Relaxed structures: Cmce Ga(100) on Pnma TiB(101)

2 cells of Ga(100) on 3 of TiB(101), with [010] along [10-1]; the film is strained by +2.0% and +0.6% in the plane and −2.4% along its normal. The learned potential PET-MAD placed the film on the substrate, for up to three pairs of terminations. DFT then relaxed up to 6 Å on each side of the interface, with the rest of the substrate held and the rest of the film rigid, and the same atoms of each slab alone.

The interface (B48Ga48Ti48), relaxed in r2SCAN+rVV10:
144
Lattice="0 7.6127 0 -9.1416 0 0 0 0 40.32" pbc="T T F"
Ti -6.86 3.838 7.101
Ti -3.813 3.838 7.101
Ti -0.765 3.838 7.101
B -8.384 2.252 7.418
B -5.337 2.252 7.418
B -2.289 2.252 7.418
B -6.858 6.132 7.655
B -3.81 6.132 7.655
B -0.763 6.132 7.655
B -8.382 5.419 7.874
B -5.334 5.419 7.874
B -2.287 5.419 7.874
B -6.858 1.847 8.132
B -3.811 1.847 8.132
B -0.764 1.847 8.132
Ti -8.381 0.076 8.321
Ti -5.334 0.076 8.321
Ti -2.287 0.076 8.321
Ti -8.383 3.236 9.426
Ti -5.335 3.236 9.426
Ti -2.288 3.236 9.426
Ti -6.858 5.583 9.796
Ti -3.811 5.583 9.796
Ti -0.763 5.583 9.796
Ti -6.857 1.095 10.621
Ti -3.81 1.095 10.621
Ti -0.763 1.095 10.621
B -8.381 6.953 10.894
B -5.334 6.953 10.894
B -2.287 6.953 10.894
B -6.858 3.406 11.148
B -3.811 3.406 11.148
B -0.763 3.406 11.148
B -8.381 2.57 11.648
B -5.334 2.57 11.648
B -2.287 2.57 11.648
B -6.858 6.703 11.84
B -3.811 6.703 11.84
B -0.764 6.703 11.84
Ti -8.38 4.912 12.101
Ti -5.333 4.912 12.101
Ti -2.285 4.912 12.101
Ti -8.38 0.44 12.993
Ti -5.333 0.44 12.993
Ti -2.285 0.44 12.993
Ti -6.856 2.842 13.397
Ti -3.809 2.842 13.397
Ti -0.762 2.842 13.397
Ti -6.856 5.983 14.289
Ti -3.809 5.983 14.289
Ti -0.762 5.983 14.289
B -8.38 4.211 14.544
B -5.333 4.211 14.544
B -2.285 4.211 14.544
B -6.856 0.699 14.764
B -3.809 0.699 14.764
B -0.762 0.699 14.764
B -8.38 7.469 15.277
B -5.333 7.47 15.274
B -2.283 7.471 15.275
B -6.855 3.959 15.49
B -3.809 3.958 15.489
B -0.759 3.96 15.489
Ti -8.381 2.191 15.757
Ti -5.331 2.192 15.753
Ti -2.282 2.195 15.759
Ti -8.375 5.322 16.646
Ti -5.334 5.322 16.639
Ti -2.276 5.322 16.639
Ti -6.858 0.108 17.036
Ti -3.805 0.113 17.025
Ti -0.758 0.115 17.041
Ti -6.854 3.268 17.953
Ti -3.799 3.272 17.953
Ti -0.758 3.271 17.963
B -8.382 1.483 18.176
B -5.33 1.495 18.152
B -2.278 1.509 18.18
B -6.852 5.585 18.415
B -3.802 5.58 18.381
B -0.748 5.589 18.409
B -5.326 4.763 18.943
B -2.278 4.766 18.947
B -3.802 1.274 19.049
B -8.362 4.765 18.961
B -6.854 1.257 19.051
B -0.768 1.264 19.087
Ti -5.294 7.068 19.333
Ti -2.304 7.069 19.325
Ti -8.375 7.082 19.434
Ti -8.368 2.537 20.253
Ti -5.331 2.533 20.25
Ti -2.304 2.58 20.32
Ti -6.795 5.019 20.689
Ti -0.765 5.02 20.655
Ti -3.801 5.088 20.65
Ga -3.771 0.436 21.329
Ga -6.677 0.483 21.311
Ga -0.96 0.503 21.34
Ga -8.37 6.47 22.292
Ga -6.919 2.898 22.439
Ga -0.473 2.928 22.511
Ga -4.281 3.186 22.502
Ga -2.366 4.968 22.862
Ga -5.063 6.099 23.01
Ga -7.074 7.484 24.316
Ga -3.16 7.55 24.295
Ga -0.695 6.436 24.377
Ga -8.005 2.237 24.644
Ga -5.767 4.037 24.575
Ga -3.348 2.441 24.684
Ga -1.077 3.847 24.797
Ga -8.142 6.173 26.543
Ga -5.841 0.002 26.611
Ga -3.636 6.306 26.563
Ga -1.323 7.595 26.618
Ga -5.046 2.375 26.676
Ga -7.305 3.826 26.685
Ga -0.443 2.302 26.756
Ga -2.815 3.967 26.763
Ga -7.334 0.015 28.814
Ga -2.764 0.015 28.814
Ga -8.024 2.389 28.814
Ga -3.453 2.389 28.814
Ga -5.738 3.823 28.818
Ga -1.167 3.823 28.818
Ga -5.048 6.197 28.818
Ga -0.478 6.197 28.818
Ga -5.848 0.041 31.006
Ga -1.277 0.041 31.006
Ga -4.935 2.368 31
Ga -0.364 2.368 31
Ga -7.221 3.844 31.005
Ga -2.65 3.844 31.005
Ga -8.133 6.17 30.996
Ga -3.562 6.17 30.996
Ga -7.91 2.466 33.234
Ga -3.34 2.466 33.234
Ga -5.624 3.738 33.237
Ga -1.053 3.738 33.237
Ga -5.159 6.274 33.232
Ga -0.588 6.274 33.232
Ga -7.449 7.542 33.234
Ga -2.878 7.542 33.234

The strained slab of Cmce Ga(100) alone (Ga48), relaxed in r2SCAN+rVV10:
48
Lattice="0 7.6127 0 -9.1416 0 0 0 0 25.6" pbc="T T F"
Ga -5.082 2.47 7.355
Ga -0.511 2.47 7.355
Ga -7.367 3.769 7.354
Ga -2.796 3.769 7.354
Ga -7.832 6.276 7.355
Ga -3.261 6.276 7.355
Ga -5.547 7.576 7.354
Ga -0.976 7.576 7.354
Ga -7.124 0.06 9.592
Ga -2.553 0.06 9.592
Ga -8.075 2.377 9.593
Ga -3.504 2.377 9.593
Ga -5.791 3.868 9.592
Ga -1.22 3.868 9.592
Ga -4.84 6.185 9.592
Ga -0.27 6.185 9.592
Ga -5.657 0.028 11.757
Ga -1.086 0.028 11.757
Ga -4.975 2.408 11.754
Ga -0.404 2.408 11.754
Ga -7.259 3.834 11.756
Ga -2.688 3.834 11.756
Ga -7.943 6.212 11.754
Ga -3.372 6.212 11.754
Ga -7.257 0.029 13.88
Ga -2.686 0.029 13.88
Ga -7.947 2.402 13.879
Ga -3.376 2.402 13.879
Ga -5.661 3.837 13.884
Ga -1.09 3.837 13.884
Ga -4.971 6.21 13.884
Ga -0.4 6.21 13.884
Ga -5.77 0.055 16.071
Ga -1.199 0.055 16.071
Ga -4.858 2.382 16.066
Ga -0.287 2.382 16.066
Ga -7.144 3.857 16.071
Ga -2.573 3.857 16.071
Ga -8.056 6.184 16.062
Ga -3.485 6.184 16.062
Ga -7.833 2.479 18.3
Ga -3.262 2.479 18.3
Ga -5.546 3.752 18.302
Ga -0.975 3.752 18.302
Ga -5.082 6.287 18.298
Ga -0.511 6.287 18.298
Ga -7.372 7.556 18.299
Ga -2.801 7.556 18.299

The interface (B48Ga48Ti48), relaxed in r2SCAN+rVV10:
144
Lattice="0 7.6127 0 -9.1416 0 0 0 0 40.32" pbc="T T F"
Ti -6.864 0.707 6.924
Ti -3.817 0.707 6.924
Ti -0.769 0.707 6.924
Ti -6.859 3.841 7.746
Ti -3.812 3.841 7.746
Ti -0.765 3.841 7.746
B -8.384 2.072 7.952
B -5.336 2.072 7.952
B -2.289 2.072 7.952
B -6.857 6.204 8.185
B -3.81 6.204 8.185
B -0.763 6.204 8.185
B -8.382 5.421 8.477
B -5.335 5.421 8.477
B -2.288 5.421 8.477
B -6.859 1.827 8.893
B -3.812 1.827 8.893
B -0.764 1.827 8.893
Ti -8.382 0.051 9.149
Ti -5.335 0.051 9.149
Ti -2.287 0.051 9.149
Ti -8.381 3.2 10.025
Ti -5.334 3.2 10.025
Ti -2.287 3.2 10.025
Ti -6.857 5.578 10.414
Ti -3.81 5.578 10.414
Ti -0.762 5.578 10.414
Ti -6.856 1.101 11.325
Ti -3.809 1.101 11.325
Ti -0.762 1.101 11.325
B -8.38 6.934 11.554
B -5.333 6.934 11.554
B -2.285 6.934 11.554
B -6.857 3.422 11.79
B -3.809 3.422 11.79
B -0.762 3.422 11.79
B -8.38 2.583 12.283
B -5.333 2.583 12.283
B -2.285 2.583 12.283
B -6.856 6.684 12.502
B -3.809 6.684 12.502
B -0.762 6.684 12.502
Ti -8.38 4.912 12.758
Ti -5.333 4.912 12.758
Ti -2.285 4.912 12.758
Ti -8.38 0.44 13.65
Ti -5.333 0.44 13.65
Ti -2.285 0.44 13.65
Ti -6.856 2.842 14.054
Ti -3.809 2.842 14.054
Ti -0.762 2.842 14.054
Ti -6.856 5.983 14.946
Ti -3.809 5.983 14.946
Ti -0.762 5.983 14.946
B -8.38 4.211 15.202
B -5.333 4.211 15.202
B -2.285 4.211 15.202
B -6.856 0.699 15.422
B -3.809 0.699 15.422
B -0.762 0.699 15.422
B -8.38 7.475 15.938
B -5.332 7.475 15.937
B -2.285 7.476 15.938
B -6.856 3.953 16.144
B -3.808 3.953 16.145
B -0.762 3.953 16.145
Ti -8.381 2.19 16.412
Ti -5.332 2.19 16.411
Ti -2.284 2.191 16.414
Ti -8.381 5.334 17.275
Ti -5.331 5.334 17.272
Ti -2.283 5.333 17.275
Ti -6.856 0.116 17.715
Ti -3.807 0.119 17.718
Ti -0.763 0.117 17.719
Ti -6.854 3.259 18.59
Ti -3.808 3.261 18.6
Ti -0.763 3.259 18.607
B -8.379 1.477 18.872
B -5.33 1.488 18.872
B -2.285 1.485 18.881
B -6.857 5.617 18.988
B -3.807 5.618 18.992
B -0.762 5.617 18.997
B -8.377 4.759 19.482
B -5.334 4.759 19.476
B -2.284 4.756 19.478
B -6.85 1.256 19.753
B -3.814 1.267 19.765
B -0.76 1.262 19.769
Ti -8.378 7.067 20.085
Ti -5.326 7.058 20.056
Ti -2.288 7.073 20.085
Ti -8.351 2.616 20.917
Ti -5.348 2.653 20.929
Ti -2.299 2.618 20.951
Ga -6.86 4.974 21.188
Ga -3.805 4.996 21.175
Ga -0.767 4.985 21.174
Ga -6.788 0.498 22.059
Ga -3.861 0.57 22.065
Ga -0.754 0.565 22.129
Ga -0.654 3.151 23.076
Ga -3.923 3.177 23.157
Ga -7.02 2.993 23.266
Ga -5.183 6.974 24.353
Ga -0.425 7.03 24.468
Ga -2.809 0.47 24.556
Ga -7.33 0.847 24.666
Ga -5.527 4.496 24.72
Ga -8.612 4.697 24.704
Ga -2.26 2.919 25.022
Ga -8.813 0.736 26.785
Ga -4.231 0.739 26.829
Ga -4.94 3.156 26.849
Ga -1.927 6.914 26.778
Ga -0.34 3.142 26.852
Ga -7.209 4.622 26.898
Ga -2.7 4.571 26.912
Ga -6.476 7.019 26.857
Ga -7.219 0.756 29.028
Ga -2.648 0.756 29.028
Ga -6.529 3.13 29.028
Ga -1.958 3.13 29.028
Ga -8.815 4.561 29.024
Ga -4.244 4.561 29.024
Ga -4.934 6.934 29.023
Ga -0.363 6.934 29.023
Ga -8.702 0.777 31.215
Ga -4.131 0.777 31.215
Ga -5.043 3.104 31.206
Ga -0.472 3.104 31.206
Ga -7.328 4.587 31.215
Ga -2.757 4.587 31.215
Ga -6.416 6.914 31.21
Ga -1.845 6.914 31.21
Ga -7.104 0.671 33.447
Ga -2.534 0.671 33.447
Ga -6.64 3.207 33.442
Ga -2.069 3.207 33.442
Ga -8.93 4.476 33.444
Ga -4.359 4.476 33.444
Ga -4.82 7.011 33.444
Ga -0.249 7.011 33.444

The interface (B48Ga48Ti48), relaxed in r2SCAN+rVV10:
144
Lattice="0 7.6127 0 -9.1416 0 0 0 0 40.32" pbc="T T F"
Ti -8.387 5.96 7.058
Ti -5.34 5.96 7.058
Ti -2.292 5.96 7.058
Ti -6.861 0.658 7.522
Ti -3.814 0.658 7.522
Ti -0.767 0.658 7.522
Ti -6.859 3.808 8.329
Ti -3.812 3.808 8.329
Ti -0.765 3.808 8.329
B -8.384 2.036 8.629
B -5.336 2.036 8.629
B -2.289 2.036 8.629
B -6.86 6.154 8.796
B -3.813 6.154 8.796
B -0.765 6.154 8.796
B -8.383 5.308 9.305
B -5.336 5.308 9.305
B -2.289 5.308 9.305
B -6.859 1.798 9.549
B -3.812 1.798 9.549
B -0.765 1.798 9.549
Ti -8.383 0.022 9.794
Ti -5.336 0.022 9.794
Ti -2.289 0.022 9.794
Ti -8.38 3.185 10.668
Ti -5.333 3.185 10.668
Ti -2.286 3.185 10.668
Ti -6.857 5.576 11.074
Ti -3.809 5.576 11.074
Ti -0.762 5.576 11.074
Ti -6.856 1.094 11.973
Ti -3.809 1.094 11.973
Ti -0.761 1.094 11.973
B -8.38 6.936 12.218
B -5.333 6.936 12.218
B -2.286 6.936 12.218
B -6.856 3.423 12.431
B -3.809 3.423 12.431
B -0.762 3.423 12.431
B -8.38 2.583 12.941
B -5.333 2.583 12.941
B -2.285 2.583 12.941
B -6.856 6.684 13.161
B -3.809 6.684 13.161
B -0.762 6.684 13.161
Ti -8.38 4.912 13.416
Ti -5.333 4.912 13.416
Ti -2.285 4.912 13.416
Ti -8.38 0.44 14.309
Ti -5.333 0.44 14.309
Ti -2.285 0.44 14.309
Ti -6.856 2.842 14.712
Ti -3.809 2.842 14.712
Ti -0.762 2.842 14.712
Ti -6.856 5.983 15.604
Ti -3.809 5.983 15.604
Ti -0.762 5.983 15.604
B -8.38 4.205 15.858
B -5.332 4.204 15.865
B -2.286 4.204 15.863
B -6.854 0.709 16.069
B -3.809 0.706 16.077
B -0.762 0.708 16.068
B -8.378 7.48 16.57
B -5.328 7.479 16.579
B -2.29 7.476 16.579
B -6.856 3.954 16.81
B -3.809 3.952 16.811
B -0.761 3.952 16.808
Ti -8.378 2.196 17.079
Ti -5.334 2.195 17.1
Ti -2.285 2.193 17.094
Ti -8.382 5.334 17.922
Ti -2.29 5.316 17.95
Ti -5.326 5.315 17.953
Ti -6.853 0.103 18.334
Ti -0.757 0.092 18.327
Ti -3.811 0.094 18.357
Ti -6.88 3.277 19.284
Ti -3.808 3.257 19.264
Ti -0.735 3.267 19.262
B -8.377 1.517 19.504
B -5.32 1.475 19.517
B -2.29 1.463 19.491
B -6.859 5.632 19.637
B -3.806 5.598 19.692
B -0.766 5.592 19.662
B -8.385 4.811 20.129
B -5.34 4.805 20.189
B -2.282 4.779 20.188
B -0.754 1.244 20.324
B -6.864 1.255 20.33
B -3.801 1.242 20.423
Ti -8.391 7.078 20.599
Ti -5.361 7.065 20.695
Ti -2.254 7.053 20.673
Ga -2.191 2.643 21.497
Ga -5.451 2.749 21.545
Ga -6.996 5.087 21.833
Ga -0.692 5.155 21.937
Ga -3.791 5.228 21.989
Ga -0.599 0.747 22.478
Ga -7.046 0.811 22.48
Ga -3.826 0.467 22.643
Ga -4.661 3.712 23.988
Ga -0.051 3.997 24.218
Ga -6.815 5.12 24.357
Ga -2.404 5.135 24.442
Ga -8.456 1.616 24.534
Ga -6.019 7.489 24.538
Ga -1.79 7.559 24.524
Ga -3.925 1.538 24.851
Ga -6.062 3.797 26.532
Ga -8.349 5.238 26.54
Ga -1.469 3.833 26.552
Ga -3.82 5.128 26.615
Ga -0.007 7.588 26.586
Ga -6.886 1.451 26.655
Ga -2.216 1.472 26.681
Ga -4.624 7.485 26.718
Ga -8.463 1.418 28.764
Ga -3.892 1.418 28.764
Ga -4.582 3.792 28.763
Ga -0.011 3.792 28.763
Ga -6.867 5.226 28.767
Ga -2.296 5.226 28.767
Ga -6.177 7.6 28.767
Ga -1.607 7.6 28.767
Ga -6.064 3.772 30.949
Ga -1.493 3.772 30.949
Ga -4.691 7.574 30.945
Ga -0.12 7.574 30.945
Ga -6.976 1.444 30.955
Ga -2.405 1.444 30.955
Ga -8.35 5.247 30.955
Ga -3.779 5.247 30.955
Ga -6.288 0.064 33.181
Ga -1.717 0.064 33.181
Ga -8.578 1.333 33.183
Ga -4.007 1.333 33.183
Ga -9.039 3.869 33.183
Ga -4.468 3.869 33.183
Ga -6.752 5.141 33.186
Ga -2.182 5.141 33.186
